Relaxed point defects in LuGaO3 (P63cm)

Each is one defect in a periodic cell, named by the atoms that it adds and removes. Nearby atoms may have rearranged, and its site needn't be the most stable one. Unless it was free, the lattice is the bulk crystal's, which may come from another functional.

O in place of one Ga atom (Ga17Lu18O55, charge -3), loosely relaxed in r2SCAN:
90
Lattice="8.9001 5.1385 0 0 10.277 0 0 0 11.6146" pbc="T T T"
Lu 2.97 8.542 0.439
Lu 0.009 3.422 0.457
Lu 5.957 6.89 0.52
Lu 8.867 12.001 0.479
Lu 5.918 3.456 0.575
Lu 2.993 12.003 0.612
O 2.014 3.605 1.224
O 1.985 6.674 1.217
O 8.045 6.718 1.218
O 5.087 11.818 1.25
O 8.005 13.855 1.248
O 4.745 5.198 1.339
O 5.035 8.784 1.263
O 1.761 10.269 1.271
O 7.744 10.259 1.273
O 2.265 9.322 2.312
O 3.129 1.975 2.859
O 0.011 3.422 2.943
O 6.131 6.982 2.902
O 8.862 11.985 2.933
O 5.978 13.637 2.925
O 3.692 7.325 3.065
Ga 1.971 3.371 3.196
Ga 4.66 5.622 3.177
Ga 1.919 6.828 3.156
Ga 7.97 6.842 3.185
Ga 5.042 8.578 3.18
Ga 7.924 10.279 3.187
Ga 4.949 12.061 3.187
Ga 7.861 13.736 3.187
O 2.753 5.045 3.494
O 8.559 5.142 3.524
O 5.965 10.308 3.46
O 5.048 5.24 4.992
O 1.851 3.248 5.126
O 1.824 7.032 5.073
O 7.841 7.08 5.116
O 4.909 8.509 5.106
O 8.092 10.282 5.08
O 4.864 12.143 5.097
O 7.816 13.501 5.101
O 2.133 10.286 5.251
Lu 0.043 10.287 5.703
Lu 2.915 5.147 5.784
Lu 5.94 10.321 5.805
Lu 5.915 3.472 6.226
Lu 2.942 8.622 6.241
Lu 0 3.422 6.323
Lu 5.94 6.897 6.275
Lu 2.937 11.952 6.267
Lu 8.882 12.014 6.306
O 0.869 1.578 7.149
O 3.868 3.619 7.096
O 1.154 5.157 7.12
O 7.069 5.161 7.073
O 3.862 6.708 7.092
O 0.875 8.704 7.125
O 6.839 8.757 7.13
O 4.174 10.282 7.144
O 6.806 11.893 7.119
O 5.931 6.877 8.746
O 2.975 1.737 8.758
O 0.002 3.434 8.805
O 5.918 3.463 8.76
O 2.961 8.577 8.782
O 8.874 11.989 8.771
Ga 1 1.713 9.012
Ga 3.955 3.436 8.996
Ga 0.972 5.153 8.995
Ga 6.896 5.16 8.976
Ga 3.952 6.87 8.976
Ga 0.975 8.568 8.984
Ga 6.922 8.579 9
Ga 3.95 10.297 9.004
Ga 6.905 12.034 8.999
O 8.861 5.144 9.275
O 2.955 5.153 9.273
O 5.947 10.303 9.284
O 0.793 5.152 10.849
O 1.058 8.412 10.845
O 1.116 1.814 10.886
O 4.048 3.293 10.892
O 6.71 5.16 10.874
O 4.075 6.982 10.86
O 6.995 8.418 10.861
O 3.78 10.302 10.873
O 6.988 12.186 10.864
Lu 2.948 5.141 11.599
Lu 8.856 5.129 11.59
Lu 5.934 10.302 11.587

O in place of one Ga atom (Ga17Lu18O55, charge -2, atomic moments summing to 0.9 μB), loosely relaxed in r2SCAN:
90
Lattice="8.9001 5.1385 0 0 10.277 0 0 0 11.6146" pbc="T T T"
Lu 0.054 10.275 0.017
Lu 5.917 3.423 0.478
Lu 5.916 6.855 0.48
Lu 8.875 8.56 0.457
Lu 8.874 11.994 0.456
Lu 2.945 8.583 0.593
Lu 2.946 11.969 0.594
O 1.824 10.275 1.141
O 1.976 3.633 1.238
O 1.975 6.641 1.237
O 4.745 5.137 1.285
O 7.979 6.722 1.256
O 5.1 8.745 1.268
O 7.738 10.277 1.273
O 5.099 11.81 1.267
O 7.979 13.83 1.257
O 3.158 2.087 2.845
O 3.164 8.175 2.844
O 5.932 3.437 2.953
O 5.934 6.837 2.952
O 8.882 8.563 2.969
O 8.881 11.987 2.969
Ga 1.969 3.452 3.168
Ga 4.939 5.138 3.177
Ga 1.967 6.817 3.167
Ga 7.885 6.834 3.173
Ga 4.946 8.534 3.184
Ga 7.906 10.276 3.176
Ga 4.943 12.018 3.183
Ga 7.884 13.718 3.174
O 2.947 5.136 3.469
O 8.549 5.137 3.535
O 5.945 10.276 3.475
O 2.74 10.256 3.869
O 1.884 3.28 5.089
O 5.104 5.139 5.068
O 1.883 6.999 5.086
O 7.797 7.064 5.094
O 4.864 8.415 5.097
O 2.127 10.282 5.13
O 8.083 10.277 5.076
O 4.864 12.138 5.097
O 7.798 13.49 5.094
Lu 8.821 5.138 5.716
Lu 2.955 5.141 5.778
Lu 5.924 10.276 5.782
Lu 2.989 1.761 6.333
Lu 5.933 6.857 6.288
Lu 2.987 8.516 6.331
Lu 8.894 8.558 6.283
Lu 8.896 11.995 6.282
Lu 5.933 13.698 6.287
O 0.911 1.531 7.068
O 3.867 3.602 7.112
O 1.169 5.139 7.091
O 7.09 5.138 7.089
O 3.866 6.677 7.113
O 0.912 8.745 7.068
O 6.82 8.723 7.096
O 4.115 10.277 7.098
O 6.82 11.831 7.095
O 2.969 1.725 8.73
O 5.927 3.432 8.738
O 5.927 6.847 8.737
O 2.969 8.555 8.73
O 8.893 8.552 8.706
O 8.892 12.003 8.706
Ga 0.985 1.709 8.978
Ga 3.956 3.427 9.015
Ga 0.973 5.139 8.966
Ga 6.919 5.139 8.997
Ga 3.955 6.852 9.015
Ga 0.985 8.568 8.977
Ga 6.919 8.561 8.973
Ga 3.947 10.278 9.002
Ga 6.919 11.994 8.973
O 5.94 10.278 9.234
O 2.956 5.14 9.263
O 8.895 5.139 9.257
O 1.065 1.897 10.836
O 0.766 5.138 10.812
O 1.067 8.378 10.835
O 6.994 8.402 10.831
O 6.995 12.151 10.83
O 4.032 3.274 10.875
O 6.724 5.139 10.858
O 4.032 7.002 10.876
O 3.81 10.276 10.857
Lu 2.929 5.138 11.591
Lu 5.925 10.278 11.571

Lu in place of one O atom (Ga18Lu19O53, charge +1), loosely relaxed in r2SCAN:
90
Lattice="8.9001 5.1385 0 0 10.277 0 0 0 11.6146" pbc="T T T"
Lu 3.016 5.162 0.003
Lu 0.111 3.434 0.209
Lu 5.886 3.435 0.445
Lu 5.926 6.919 0.445
Lu 2.974 8.571 0.438
Lu 0.057 6.869 0.527
Lu 3.013 11.943 0.543
O 4.853 5.246 1.199
O 2.144 6.703 1.229
O 1.798 10.25 1.24
O 5.139 11.77 1.223
O 7.919 13.88 1.247
O 5.006 8.761 1.251
O 1.987 3.545 1.413
O 8.045 7.005 1.615
O 7.89 10.099 1.594
O 4.643 3.42 2.85
O 0.245 7.099 2.861
O 5.766 7.079 2.944
O 2.87 8.557 2.92
O 3.089 11.758 2.917
Ga 2.737 3.423 3.139
Ga 7.509 5.839 3.125
Ga 5.056 5.2 3.185
Ga 2.035 6.857 3.192
Ga 4.652 8.548 3.238
Lu 7.456 8.58 3.17
Ga 2.038 10.257 3.197
Ga 7.514 11.321 3.2
Ga 5.06 11.919 3.181
Ga 7.864 13.724 3.203
O 3.094 5.351 3.484
O 5.756 10.03 3.518
O 0.245 10.08 3.538
O 7.877 7.054 4.746
O 8.089 10.154 4.712
O 1.988 3.29 4.881
O 5.18 5.146 5.122
O 1.906 7.017 5.119
O 2.245 10.252 5.133
O 4.933 12.09 5.117
O 7.841 13.542 5.132
O 4.811 8.356 5.156
Lu 3.024 5.173 5.775
Lu 0.083 10.247 5.8
Lu 5.911 10.238 5.845
Lu 0.099 3.415 6.17
Lu 5.948 6.839 6.312
Lu 0.044 6.863 6.294
Lu 3.028 11.979 6.257
Lu 5.97 13.693 6.326
Lu 2.973 8.55 6.352
O 0.913 1.617 7.037
O 1.156 5.084 7.038
O 6.989 8.691 7.029
O 3.881 3.58 7.097
O 7.163 5.17 7.094
O 3.908 6.676 7.13
O 0.89 8.703 7.11
O 4.167 10.268 7.128
O 6.892 11.785 7.099
O 0.062 6.833 8.732
O 5.979 6.893 8.737
O 2.974 11.983 8.73
O 2.963 8.565 8.779
O 5.977 13.7 8.779
O 0.068 3.424 8.856
Ga 1.036 1.707 8.96
Ga 3.964 3.417 8.986
Ga 1.033 5.141 8.961
Ga 6.967 5.164 8.986
Ga 3.987 6.857 8.991
Ga 1.005 8.552 9
Ga 6.988 8.566 8.951
Ga 3.968 10.28 8.995
Ga 6.979 11.969 8.996
O 5.978 10.243 9.235
O 2.976 5.139 9.266
O 0.059 10.29 9.252
O 4.076 7.014 10.84
O 1.132 1.811 10.873
O 4.012 3.26 10.873
O 0.854 5.199 10.87
O 6.809 5.208 10.866
O 1.038 8.42 10.881
O 7.061 8.424 10.86
O 3.828 10.298 10.851
O 7.076 12.09 10.877
Lu 0.034 10.254 11.594
Lu 5.946 10.263 11.564

Lu in place of one O atom (Ga18Lu19O53, charge +3), loosely relaxed in r2SCAN:
90
Lattice="8.9001 5.1385 0 0 10.277 0 0 0 11.6146" pbc="T T T"
Lu 8.892 8.563 0.008
Lu 0.02 10.256 0.01
Lu 5.923 13.694 0.412
Lu 0.018 6.882 0.498
Lu 2.965 8.576 0.485
Lu 2.977 11.958 0.472
Lu 5.891 6.882 0.558
O 5.065 11.809 1.219
O 7.95 13.871 1.226
O 4.751 5.065 1.275
O 2.063 6.694 1.33
O 5.001 8.811 1.268
O 1.833 10.286 1.281
O 1.676 3.51 1.581
O 8.112 7.002 1.595
O 7.991 9.955 1.614
O 5.666 6.984 2.886
O 3.077 11.952 2.899
O 8.864 12.204 2.914
O 5.839 13.551 2.927
O 2.97 8.574 2.953
Ga 2.658 3.477 3.155
Ga 5.132 5.128 3.195
Ga 7.422 5.996 3.155
Ga 2.003 6.906 3.191
Lu 8.808 8.391 3.193
Ga 4.874 8.618 3.185
Ga 2.066 10.245 3.198
Ga 7.625 10.889 3.181
Ga 4.933 11.965 3.18
Ga 7.809 13.871 3.172
O 3.156 5.208 3.481
O 0.262 10.123 3.519
O 5.859 10.355 3.485
O 1.658 3.285 4.725
O 7.909 7.102 4.746
O 8.179 10.049 4.745
O 1.888 6.982 5.045
O 5.135 5.12 5.122
O 4.869 8.462 5.083
O 2.255 10.305 5.1
O 4.825 12.156 5.104
O 7.792 13.51 5.076
Lu 3 5.174 5.81
Lu 0.052 10.244 5.768
Lu 5.899 10.284 5.828
Lu 5.941 3.43 6.315
Lu 5.92 6.85 6.257
Lu 0.023 6.892 6.282
Lu 2.988 8.573 6.283
Lu 2.999 11.957 6.321
Lu 0.003 3.417 6.357
O 0.884 1.598 7.055
O 3.82 3.584 7.091
O 1.134 5.099 7.053
O 7.139 5.184 7.079
O 3.881 6.704 7.076
O 0.913 8.709 7.073
O 6.891 8.71 7.056
O 4.146 10.279 7.111
O 6.88 11.799 7.084
O 0.034 6.861 8.727
O 5.917 6.872 8.718
O 2.955 11.975 8.737
O 5.936 3.426 8.795
O 2.965 8.557 8.766
O 0.001 3.427 8.906
Ga 1.009 1.669 8.961
Ga 3.93 3.431 8.989
Ga 1.013 5.182 8.961
Ga 6.934 5.17 8.992
Ga 3.965 6.867 8.994
Ga 1.002 8.559 8.994
Ga 6.877 8.554 8.962
Ga 3.941 10.27 8.991
Ga 6.948 11.973 8.986
O 5.927 10.259 9.237
O 2.961 5.174 9.252
O 0.026 10.267 9.261
O 1.122 1.798 10.857
O 3.938 3.296 10.883
O 0.852 5.219 10.862
O 6.789 5.236 10.893
O 4.045 6.985 10.899
O 1.055 8.415 10.894
O 6.915 8.392 10.863
O 3.78 10.291 10.859
O 7.063 12.051 10.879
Lu 2.985 5.189 11.61
Lu 5.877 10.268 11.559

Lu in place of one O atom (Ga18Lu19O53, charge +5), loosely relaxed in r2SCAN:
90
Lattice="8.9001 5.1385 0 0 10.277 0 0 0 11.6146" pbc="T T T"
Lu 0 3.425 0.006
Lu 2.965 5.176 -0.001
Lu 0.033 10.26 0
Lu 5.933 3.426 0.372
Lu 5.886 6.848 0.485
Lu 0.021 6.894 0.484
Lu 2.966 8.565 0.512
Lu 2.993 11.951 0.484
O 4.736 5.051 1.288
O 2.063 6.691 1.346
O 5.041 8.719 1.346
O 1.796 10.283 1.345
O 5.125 11.853 1.288
O 7.939 13.927 1.288
O 1.683 3.551 1.607
O 8.166 7.041 1.605
O 7.95 9.959 1.605
O 5.832 6.756 2.897
O 3.099 11.95 2.895
O 8.867 12.123 2.895
O 5.933 3.425 2.977
O 2.965 8.563 2.983
Lu 0 3.425 3.21
Ga 2.666 3.438 3.176
Ga 4.969 5.102 3.201
Ga 7.578 6.248 3.176
Ga 1.994 6.894 3.201
Ga 4.897 8.559 3.201
Ga 2.007 10.24 3.201
Ga 7.554 10.867 3.175
Ga 4.963 12.03 3.201
Ga 7.867 13.699 3.201
O 3.098 5.195 3.513
O 5.816 10.362 3.513
O 8.884 15.271 3.512
O 1.673 3.296 4.753
O 7.949 7.179 4.753
O 8.176 10.079 4.751
O 1.865 6.975 5.048
O 4.893 8.407 5.048
O 2.139 10.312 5.048
O 5.185 5.142 5.089
O 4.819 12.198 5.089
O 7.794 13.493 5.089
Lu 2.994 5.175 5.848
Lu 0.017 10.234 5.848
Lu 5.887 10.283 5.848
Lu 5.933 3.425 6.341
Lu 0.016 6.876 6.318
Lu 5.904 6.853 6.316
Lu 2.967 8.564 6.261
Lu 2.979 11.963 6.319
Lu 8.899 8.564 6.393
O 0.88 1.599 7.071
O 3.82 3.575 7.095
O 1.141 5.102 7.07
O 7.119 5.182 7.095
O 3.868 6.72 7.083
O 0.92 8.705 7.083
O 6.877 8.715 7.069
O 4.112 10.267 7.083
O 6.86 11.797 7.095
O 0.026 6.867 8.746
O 5.909 6.868 8.745
O 2.966 11.962 8.746
O 5.934 3.427 8.821
O 2.967 8.566 8.786
O 0 3.427 8.925
Ga 1.018 1.669 8.979
Ga 3.927 3.425 9.002
Ga 1.013 5.187 8.979
Ga 6.935 5.165 9.002
Ga 3.952 6.871 9.007
Ga 1.007 8.56 9.008
Ga 6.868 8.562 8.978
Ga 3.942 10.265 9.007
Ga 6.939 11.967 9.002
O 2.963 5.169 9.261
O 0.027 10.268 9.262
O 5.91 10.26 9.261
O 1.141 1.791 10.88
O 3.935 3.283 10.902
O 0.846 5.232 10.879
O 6.807 5.227 10.902
O 4.036 6.984 10.917
O 1.063 8.428 10.917
O 6.912 8.393 10.879
O 3.8 10.281 10.917
O 7.056 12.044 10.902
Lu 5.901 10.257 11.613

Lu in place of one O atom (Ga18Lu19O53, charge -1), loosely relaxed in r2SCAN:
90
Lattice="8.9001 5.1385 0 0 10.277 0 0 0 11.6146" pbc="T T T"
Lu 8.896 8.564 0.467
Lu 2.975 11.983 0.467
Lu 8.872 11.963 0.486
Lu 5.93 13.662 0.486
Lu 5.902 6.797 0.571
Lu 2.938 8.507 0.571
O 2.075 3.587 1.158
O 4.716 5.028 1.217
O 2.002 6.594 1.216
O 5.036 8.719 1.229
O 7.977 13.809 1.202
O 7.738 10.254 1.251
O 5.017 11.825 1.251
O 8.062 6.678 1.503
O 1.757 10.321 1.502
O 2.945 1.963 2.902
O 0.232 3.527 2.903
O 5.654 6.702 2.879
O 2.975 8.249 2.877
O 5.937 3.44 2.95
O 0.016 6.857 2.951
Lu 0.647 1.112 3.074
Ga 2.092 3.617 3.116
Ga 4.94 5.053 3.18
Ga 1.911 6.802 3.18
Ga 5.066 8.771 3.162
Ga 7.965 10.343 3.193
Ga 4.98 12.068 3.194
Ga 8.033 13.911 3.237
Ga 7.212 7.769 3.345
Ga 3.129 10.128 3.348
O 2.995 5.182 3.473
O 6.187 10.71 3.559
O 8.025 6.835 4.824
O 1.908 10.368 4.821
O 1.889 3.267 5.067
O 5.086 5.074 5.114
O 1.856 6.94 5.114
O 4.852 8.4 5.114
O 8.164 10.201 5.124
O 4.758 12.168 5.124
O 7.752 13.422 5.222
Lu 2.948 5.1 5.809
Lu 5.935 10.273 5.762
Lu 8.805 15.243 5.878
Lu 2.916 1.699 6.297
Lu 0.018 3.372 6.296
Lu 5.877 6.805 6.282
Lu 2.962 8.487 6.285
Lu 8.876 11.916 6.323
Lu 5.887 13.643 6.323
O 0.849 1.465 7.092
O 3.805 3.536 7.134
O 1.165 5.06 7.135
O 7.048 5.141 7.112
O 3.862 6.682 7.103
O 6.846 8.629 7.062
O 0.933 8.671 7.112
O 4.054 10.24 7.062
O 6.786 11.748 7.143
O 5.898 6.816 8.755
O 2.958 8.512 8.753
O 8.88 8.497 8.757
O 2.922 11.937 8.757
O 8.895 11.973 8.756
O 5.926 13.687 8.755
Ga 0.958 1.655 8.992
Ga 3.934 3.384 8.99
Ga 0.968 5.096 8.99
Ga 6.884 5.114 9.011
Ga 3.953 6.841 9.025
Ga 0.99 8.517 9.011
Ga 6.908 8.496 8.991
Ga 3.908 10.228 8.991
Ga 6.9 11.945 8.996
O 2.971 5.141 9.257
O 5.885 10.188 9.26
O 8.865 15.352 9.261
O 4.037 3.216 10.826
O 0.773 5.102 10.826
O 6.985 12.092 10.836
O 1.039 1.794 10.878
O 6.76 5.155 10.892
O 4.049 7.008 10.905
O 7.01 8.333 10.88
O 1.089 8.43 10.892
O 3.717 10.234 10.88
Lu 2.96 5.12 11.547
Lu 5.913 10.236 11.588
Lu 8.876 15.37 11.595

Lu in place of one O atom (Ga18Lu19O53, charge -3), loosely relaxed in r2SCAN:
90
Lattice="8.9001 5.1385 0 0 10.277 0 0 0 11.6146" pbc="T T T"
Lu 2.942 5.123 0.06
Lu 5.967 6.835 0.393
Lu 5.967 3.48 0.458
Lu 0.046 6.892 0.505
Lu 3.012 8.567 0.532
Lu 8.894 8.609 0.595
Lu 3.044 12.005 0.601
O 5.195 11.854 1.118
O 4.765 5.21 1.215
O 2.097 6.722 1.241
O 7.987 6.711 1.247
O 5.142 8.683 1.185
O 7.739 10.385 1.205
O 1.794 10.27 1.256
O 8.013 13.847 1.256
O 2.041 3.555 1.397
O 5.877 3.662 2.867
O 3.224 8.384 2.897
O 8.563 8.78 2.946
O 3.52 12.086 2.89
O 5.987 6.749 2.964
O 0.197 6.929 2.955
Ga 5.537 12.066 3.037
Ga 5.092 8.304 3.074
Ga 1.162 10.605 3.086
Ga 1.702 2.806 3.222
Ga 4.88 5.178 3.169
Ga 2.062 6.891 3.217
Ga 7.912 6.973 3.189
Ga 7.731 10.559 3.186
Ga 7.761 13.505 3.2
O 8.243 5.069 3.491
O 3.052 5.324 3.506
O 5.791 9.944 3.538
Lu 3.53 10.283 4.027
O 1.93 3.258 5.085
O 5.137 5.117 5.102
O 7.808 7.06 5.114
O 8.068 10.325 5.138
O 7.817 13.481 5.144
O 1.918 7.053 5.161
O 4.722 8.419 5.182
O 4.79 11.963 5.187
Lu 2.974 5.14 5.734
Lu 8.852 5.123 5.747
Lu 5.987 10.227 5.877
Lu 0.015 3.437 6.269
Lu 0.02 6.85 6.309
Lu 5.918 6.827 6.287
Lu 5.912 13.66 6.267
Lu 2.949 1.765 6.512
Lu 2.948 8.485 6.522
O 0.876 1.537 7.115
O 3.883 3.622 7.134
O 1.203 5.126 7.103
O 7.1 5.113 7.073
O 6.852 8.672 7.122
O 0.874 8.772 7.128
O 6.84 11.832 7.135
O 3.89 6.619 7.161
O 4.112 10.261 7.193
O 0.026 3.437 8.737
O 0.045 6.847 8.748
O 2.965 1.746 8.816
O 5.93 3.441 8.756
O 5.957 6.837 8.771
O 2.964 8.523 8.819
Ga 0.986 1.743 9.04
Ga 3.973 3.45 9.036
Ga 1.005 5.133 9.006
Ga 6.938 5.13 8.961
Ga 3.974 6.806 9.031
Ga 6.964 8.548 8.999
Ga 0.982 8.565 9.021
Ga 6.956 12.008 8.994
Ga 3.965 10.272 9.068
O 0.003 0.023 9.277
O 2.968 5.123 9.318
O 5.981 10.268 9.266
O 6.77 5.139 10.83
O 7.088 8.396 10.847
O 7.079 12.206 10.819
O 1.104 1.9 10.912
O 4.04 3.281 10.907
O 0.816 5.128 10.883
O 4.045 6.999 10.87
O 1.11 8.445 10.879
O 3.797 10.287 10.916
Lu 6.009 10.29 11.547
Lu 0.018 0.023 11.592

Lu in place of one O atom (Ga18Lu19O53, charge +2, atomic moments summing to 0.8 μB), loosely relaxed in r2SCAN:
90
Lattice="8.9001 5.1385 0 0 10.277 0 0 0 11.6146" pbc="T T T"
Lu 3.014 5.164 0.001
Lu 0.119 3.447 0.188
Lu 5.939 6.905 0.402
Lu 2.981 8.568 0.441
Lu 5.875 3.424 0.456
Lu 0.058 6.88 0.522
Lu 3.006 11.939 0.539
O 4.859 5.255 1.215
O 2.149 6.708 1.233
O 5.134 11.76 1.244
O 5.031 8.724 1.278
O 1.785 10.241 1.259
O 7.881 13.946 1.316
O 1.983 3.545 1.412
O 8.073 7.013 1.605
O 7.886 10.108 1.587
O 0.247 7.07 2.845
O 4.65 3.431 2.856
O 2.89 8.557 2.927
O 3.073 11.758 2.916
O 5.831 6.993 2.952
Ga 2.711 3.406 3.14
Ga 7.586 5.934 3.125
Ga 4.928 5.235 3.171
Ga 2.032 6.871 3.194
Ga 4.685 8.525 3.225
Lu 7.486 8.616 3.162
Ga 2.029 10.246 3.195
Ga 7.489 11.301 3.186
Ga 5.018 11.915 3.187
Ga 7.929 13.648 3.225
O 3.042 5.338 3.488
O 5.78 10.035 3.506
O 0.193 10.051 3.536
O 7.91 7.064 4.732
O 8.099 10.154 4.7
O 1.985 3.284 4.887
O 5.205 5.154 5.071
O 1.898 7.023 5.114
O 4.823 8.345 5.128
O 2.214 10.254 5.115
O 4.928 12.08 5.107
O 7.835 13.554 5.129
Lu 3.016 5.171 5.784
Lu 5.915 10.238 5.849
Lu 0.075 10.251 5.827
Lu 0.106 3.423 6.177
Lu 5.95 6.84 6.314
Lu 0.042 6.866 6.306
Lu 2.974 8.549 6.338
Lu 3.024 11.978 6.26
Lu 5.962 13.688 6.32
O 0.913 1.621 7.042
O 1.159 5.094 7.039
O 6.991 8.686 7.025
O 3.88 3.582 7.089
O 7.149 5.166 7.09
O 3.915 6.679 7.119
O 0.896 8.705 7.111
O 4.162 10.26 7.119
O 6.889 11.79 7.095
O 0.057 6.839 8.738
O 5.981 6.893 8.743
O 2.981 11.98 8.729
O 2.963 8.561 8.78
O 5.971 13.696 8.776
O 0.073 3.432 8.87
Ga 6.989 8.571 8.948
Ga 1.039 1.708 8.961
Ga 3.966 3.416 8.987
Ga 1.036 5.151 8.963
Ga 6.964 5.158 8.984
Ga 3.987 6.858 8.987
Ga 1.006 8.556 9.005
Ga 3.97 10.276 8.995
Ga 6.975 11.975 9
O 5.978 10.249 9.236
O 0.055 10.292 9.247
O 2.98 5.14 9.262
O 4.078 7.012 10.841
O 1.133 1.806 10.874
O 4.008 3.26 10.881
O 0.859 5.222 10.875
O 6.809 5.188 10.865
O 1.031 8.43 10.894
O 7.063 8.431 10.858
O 3.834 10.29 10.862
O 7.074 12.098 10.894
Lu 0.03 10.265 11.59
Lu 5.951 10.263 11.57

Lu in place of one O atom (Ga18Lu19O53, charge +4, atomic moments summing to 0.8 μB), loosely relaxed in r2SCAN:
90
Lattice="8.9001 5.1385 0 0 10.277 0 0 0 11.6146" pbc="T T T"
Lu 0.03 10.257 0.001
Lu 5.932 3.425 0.386
Lu 0.024 6.888 0.483
Lu 5.891 6.872 0.521
Lu 2.968 8.574 0.493
Lu 2.986 11.955 0.475
O 5.096 11.838 1.247
O 4.751 5.062 1.276
O 2.068 6.691 1.33
O 5.019 8.778 1.297
O 1.821 10.286 1.304
O 7.951 13.898 1.254
O 1.666 3.511 1.591
O 8.119 7.003 1.599
O 7.976 9.946 1.606
O 5.718 6.897 2.888
O 3.093 11.947 2.894
O 8.871 12.161 2.9
O 5.894 13.633 2.946
O 2.968 8.567 2.961
Ga 2.649 3.448 3.162
Ga 5.036 5.124 3.189
Ga 7.473 6.084 3.161
Ga 2.001 6.898 3.188
Lu 8.833 8.445 3.186
Ga 4.885 8.59 3.185
Ga 2.037 10.242 3.193
Ga 7.599 10.871 3.172
Ga 4.956 12.005 3.182
Ga 7.857 13.782 3.179
O 3.12 5.192 3.487
O 0.157 10.122 3.508
O 5.843 10.363 3.489
O 1.65 3.274 4.727
O 7.912 7.118 4.736
O 8.179 10.049 4.737
O 1.88 6.977 5.04
O 5.16 5.134 5.093
O 4.879 8.444 5.061
O 2.205 10.308 5.071
O 4.826 12.181 5.088
O 7.796 13.508 5.071
Lu 3 5.175 5.822
Lu 0.039 10.241 5.8
Lu 5.894 10.286 5.827
Lu 5.94 3.431 6.32
Lu 0.022 6.883 6.291
Lu 5.917 6.855 6.273
Lu 2.98 8.572 6.267
Lu 2.99 11.961 6.309
Lu 0.002 3.42 6.363
O 0.883 1.6 7.056
O 3.823 3.582 7.084
O 1.137 5.098 7.052
O 7.131 5.185 7.079
O 3.877 6.711 7.071
O 0.916 8.705 7.072
O 6.887 8.715 7.055
O 4.132 10.277 7.091
O 6.874 11.802 7.08
O 0.032 6.861 8.73
O 5.917 6.872 8.723
O 2.961 11.973 8.734
O 5.937 3.428 8.802
O 2.968 8.562 8.767
O 0.002 3.427 8.916
Ga 1.015 1.669 8.963
Ga 3.932 3.429 8.989
Ga 1.015 5.183 8.962
Ga 6.936 5.17 8.991
Ga 3.963 6.871 8.993
Ga 1.005 8.56 8.994
Ga 6.874 8.56 8.962
Ga 3.943 10.271 8.992
Ga 6.945 11.972 8.986
O 2.964 5.173 9.249
O 5.921 10.264 9.241
O 0.028 10.268 9.257
O 1.132 1.794 10.863
O 3.938 3.293 10.887
O 0.854 5.223 10.866
O 6.799 5.236 10.893
O 4.043 6.987 10.9
O 1.061 8.42 10.898
O 6.913 8.397 10.865
O 3.789 10.289 10.878
O 7.064 12.051 10.884
Lu 2.983 5.188 11.602
Lu 8.896 8.564 11.612
Lu 5.885 10.268 11.578

Lu in place of one O atom (Ga18Lu19O53, charge -2, atomic moments summing to 0.7 μB), loosely relaxed in r2SCAN:
90
Lattice="8.9001 5.1385 0 0 10.277 0 0 0 11.6146" pbc="T T T"
Lu 0.034 0.02 0.005
Lu 2.944 5.132 0.007
Lu 5.954 6.833 0.419
Lu 5.969 3.476 0.452
Lu 0.039 6.881 0.485
Lu 3 8.568 0.559
Lu 8.892 8.611 0.56
Lu 3.053 12.023 0.595
O 5.194 11.844 1.143
O 4.735 5.195 1.225
O 2.097 6.703 1.247
O 5.112 8.672 1.221
O 7.734 10.368 1.207
O 8.024 13.84 1.249
O 2.038 3.587 1.316
O 7.984 6.735 1.266
O 1.827 10.293 1.368
O 5.934 3.685 2.859
O 3.511 12.222 2.884
O 5.984 6.713 2.961
O 0.193 6.919 2.956
O 3.187 8.364 2.953
O 8.68 8.825 2.974
Ga 5.613 12.088 3.045
Ga 5.072 8.26 3.14
Ga 1.182 10.934 3.117
Ga 1.823 3.135 3.2
Ga 4.845 5.132 3.167
Ga 2.054 6.826 3.208
Ga 7.911 7.014 3.201
Ga 7.755 10.558 3.191
Ga 7.823 13.545 3.192
O 2.944 5.134 3.483
O 8.358 5.063 3.513
O 5.786 9.926 3.532
Lu 3.559 10.352 3.892
O 1.914 3.243 5.126
O 5.09 5.113 5.093
O 1.926 7.005 5.145
O 7.788 7.058 5.115
O 8.06 10.316 5.148
O 7.812 13.48 5.144
O 4.747 8.385 5.17
O 4.787 11.939 5.152
Lu 2.955 5.112 5.77
Lu 8.827 5.113 5.757
Lu 5.985 10.212 5.882
Lu 0.009 3.424 6.283
Lu 0.012 6.845 6.313
Lu 5.91 6.815 6.306
Lu 5.908 13.644 6.263
Lu 2.946 1.736 6.483
Lu 2.955 8.471 6.477
O 0.878 1.513 7.116
O 3.872 3.576 7.132
O 1.184 5.121 7.121
O 7.083 5.096 7.078
O 6.842 8.661 7.138
O 0.895 8.768 7.109
O 6.83 11.823 7.141
O 3.871 6.623 7.164
O 4.106 10.243 7.179
O 0.022 3.414 8.744
O 0.04 6.868 8.743
O 2.965 1.721 8.798
O 5.928 3.436 8.754
O 5.948 6.818 8.769
O 2.963 8.527 8.795
Ga 0.983 1.723 9.038
Ga 3.972 3.43 9.031
Ga 0.995 5.129 9
Ga 6.933 5.121 8.973
Ga 3.969 6.813 9.032
Ga 6.951 8.534 9.006
Ga 0.989 8.571 9.016
Ga 6.945 12.004 8.995
Ga 3.954 10.258 9.06
O -0.001 0.006 9.279
O 2.971 5.113 9.294
O 5.947 10.26 9.265
O 6.789 5.141 10.844
O 7.066 8.388 10.846
O 7.066 12.186 10.816
O 1.107 1.874 10.907
O 4.05 3.275 10.892
O 0.805 5.139 10.856
O 4.039 7.01 10.868
O 1.122 8.46 10.884
O 3.776 10.28 10.913
Lu 5.987 10.274 11.554
